Relaxed structures: Mg2Ge3

In Mg2Ge3, every Mg atom was replaced by Al, Zn or Cd. Each began in the structure of Mg2Ge3, and the atoms and the lattice relaxed within its symmetry.

Mg2Ge3 (C2/m), relaxed in PBEsol (Quantum ESPRESSO):
{"group": "C2/m", "cell": {"a": 4.918, "b": 4.921, "c": 8.204, "beta": 107.25}, "sites": [["Ge", "2a", 0, 0, 0], ["Ge", "4i", 0.2119, 0, 0.4232], ["Mg", "4i", 0.1028, 0.5, 0.2056]]}

Mg2Ge3 (C2/m), relaxed in optB86b-vdW (VASP):
{"group": "C2/m", "cell": {"a": 5.033, "b": 5.041, "c": 8.122, "beta": 108.04}, "sites": [["Ge", "2a", 0, 0, 0], ["Ge", "4i", 0.2081, 0, 0.4165], ["Mg", "4i", 0.1024, 0.5, 0.2051]]}

Mg2Ge3 (C2/m), relaxed in r2SCAN (our DFT code):
{"group": "C2/m", "cell": {"a": 4.913, "b": 4.906, "c": 8.371, "beta": 106.91}, "sites": [["Ge", "2a", 0, 0, 0], ["Ge", "4i", 0.2148, 0, 0.4298], ["Mg", "4i", 0.1026, 0.5, 0.2052]]}

Mg2Ge3 (C2/m), relaxed in HSE12s (our DFT code):
{"group": "C2/m", "cell": {"a": 4.852, "b": 4.852, "c": 8.58, "beta": 105.9}, "sites": [["Ge", "2a", 0, 0, 0], ["Ge", "4i", 0.2138, 0, 0.4265], ["Mg", "4i", 0.1051, 0.5, 0.2092]]}

Zn2Ge3 (C2/m), relaxed in optB86b-vdW (VASP):
{"group": "C2/m", "cell": {"a": 5.759, "b": 4.888, "c": 6.452, "beta": 90.96}, "sites": [["Ge", "2a", 0, 0, 0], ["Ge", "4i", 0.2013, 0, 0.4073], ["Zn", "4i", 0.0935, 0.5, 0.1932]]}

Zn2Ge3 (C2/m), relaxed in r2SCAN (our DFT code):
{"group": "C2/m", "cell": {"a": 5.761, "b": 4.812, "c": 6.351, "beta": 90.88}, "sites": [["Ge", "2a", 0, 0, 0], ["Ge", "4i", 0.1957, 0, 0.4095], ["Zn", "4i", 0.0918, 0.5, 0.1938]]}

Zn2Ge3 (C2/m), relaxed in HSE06 (our DFT code):
{"group": "C2/m", "cell": {"a": 5.552, "b": 4.996, "c": 6.475, "beta": 94.33}, "sites": [["Ge", "2a", 0, 0, 0], ["Ge", "4i", 0.2033, 0, 0.4167], ["Zn", "4i", 0.0881, 0.5, 0.1931]]}

Zn2Ge3 (C2/m), relaxed in HSE12s (our DFT code):
{"group": "C2/m", "cell": {"a": 5.602, "b": 4.988, "c": 6.462, "beta": 94.4}, "sites": [["Ge", "2a", 0, 0, 0], ["Ge", "4i", 0.199, 0, 0.4181], ["Zn", "4i", 0.0858, 0.5, 0.1944]]}

Cd2Ge3 (C2/m), unstable to distortion according to a learned potential, relaxed in optB86b-vdW (VASP):
{"group": "C2/m", "cell": {"a": 6.062, "b": 5.134, "c": 6.823, "beta": 92.24}, "sites": [["Cd", "4i", 0.0932, 0.5, 0.2042], ["Ge", "2a", 0, 0, 0], ["Ge", "4i", 0.1855, 0, 0.4098]]}

Cd2Ge3 (C2/m), unstable to distortion according to a learned potential, relaxed in r2SCAN (our DFT code):
{"group": "C2/m", "cell": {"a": 6.16, "b": 5.08, "c": 6.67, "beta": 91.55}, "sites": [["Cd", "4i", 0.0962, 0.5, 0.2043], ["Ge", "2a", 0, 0, 0], ["Ge", "4i", 0.1802, 0, 0.4115]]}

Cd2Ge3 (C2/m), unstable to distortion according to a learned potential, relaxed in HSE06 (our DFT code):
{"group": "C2/m", "cell": {"a": 6.047, "b": 5.136, "c": 6.775, "beta": 93.63}, "sites": [["Cd", "4i", 0.0938, 0.5, 0.2054], ["Ge", "2a", 0, 0, 0], ["Ge", "4i", 0.1797, 0, 0.4125]]}

Cd2Ge3 (C2/m), unstable to distortion according to a learned potential, relaxed in HSE12s (our DFT code):
{"group": "C2/m", "cell": {"a": 6.076, "b": 5.107, "c": 6.815, "beta": 93.7}, "sites": [["Cd", "4i", 0.0948, 0.5, 0.2052], ["Ge", "2a", 0, 0, 0], ["Ge", "4i", 0.1787, 0, 0.4134]]}

Zn2Ge3 (C2/m), held on the lattice of Mg2Ge3, relaxed in PBEsol (Quantum ESPRESSO):
{"group": "C2/m", "cell": {"a": 4.915, "b": 4.918, "c": 8.212, "beta": 107.22}, "sites": [["Ge", "2a", 0, 0, 0], ["Ge", "4i", 0.1988, 0, 0.3975], ["Zn", "4i", 0.0965, 0.5, 0.1926]]}

Zn2Ge3 (C2/m), held on the lattice of Mg2Ge3, relaxed in optB86b-vdW (VASP):
{"group": "C2/m", "cell": {"a": 5.033, "b": 5.041, "c": 8.121, "beta": 108.02}, "sites": [["Ge", "2a", 0, 0, 0], ["Ge", "4i", 0.1982, 0, 0.3957], ["Zn", "4i", 0.0963, 0.5, 0.19]]}

Zn2Ge3 (C2/m), held on the lattice of Mg2Ge3, relaxed in r2SCAN (our DFT code):
{"group": "C2/m", "cell": {"a": 4.913, "b": 4.905, "c": 8.374, "beta": 106.97}, "sites": [["Ge", "2a", 0, 0, 0], ["Ge", "4i", 0.2051, 0, 0.4071], ["Zn", "4i", 0.095, 0.5, 0.1921]]}

Zn2Ge3 (C2/m), held on the lattice of Mg2Ge3, relaxed in HSE06 (our DFT code):
{"group": "C2/m", "cell": {"a": 4.857, "b": 4.852, "c": 8.574, "beta": 105.96}, "sites": [["Ge", "2a", 0, 0, 0], ["Ge", "4i", 0.2098, 0, 0.4155], ["Zn", "4i", 0.1057, 0.5, 0.201]]}

Zn2Ge3 (C2/m), held on the lattice of Mg2Ge3, relaxed in HSE12s (our DFT code):
{"group": "C2/m", "cell": {"a": 4.851, "b": 4.852, "c": 8.583, "beta": 105.9}, "sites": [["Ge", "2a", 0, 0, 0], ["Ge", "4i", 0.21, 0, 0.4165], ["Zn", "4i", 0.1051, 0.5, 0.2013]]}
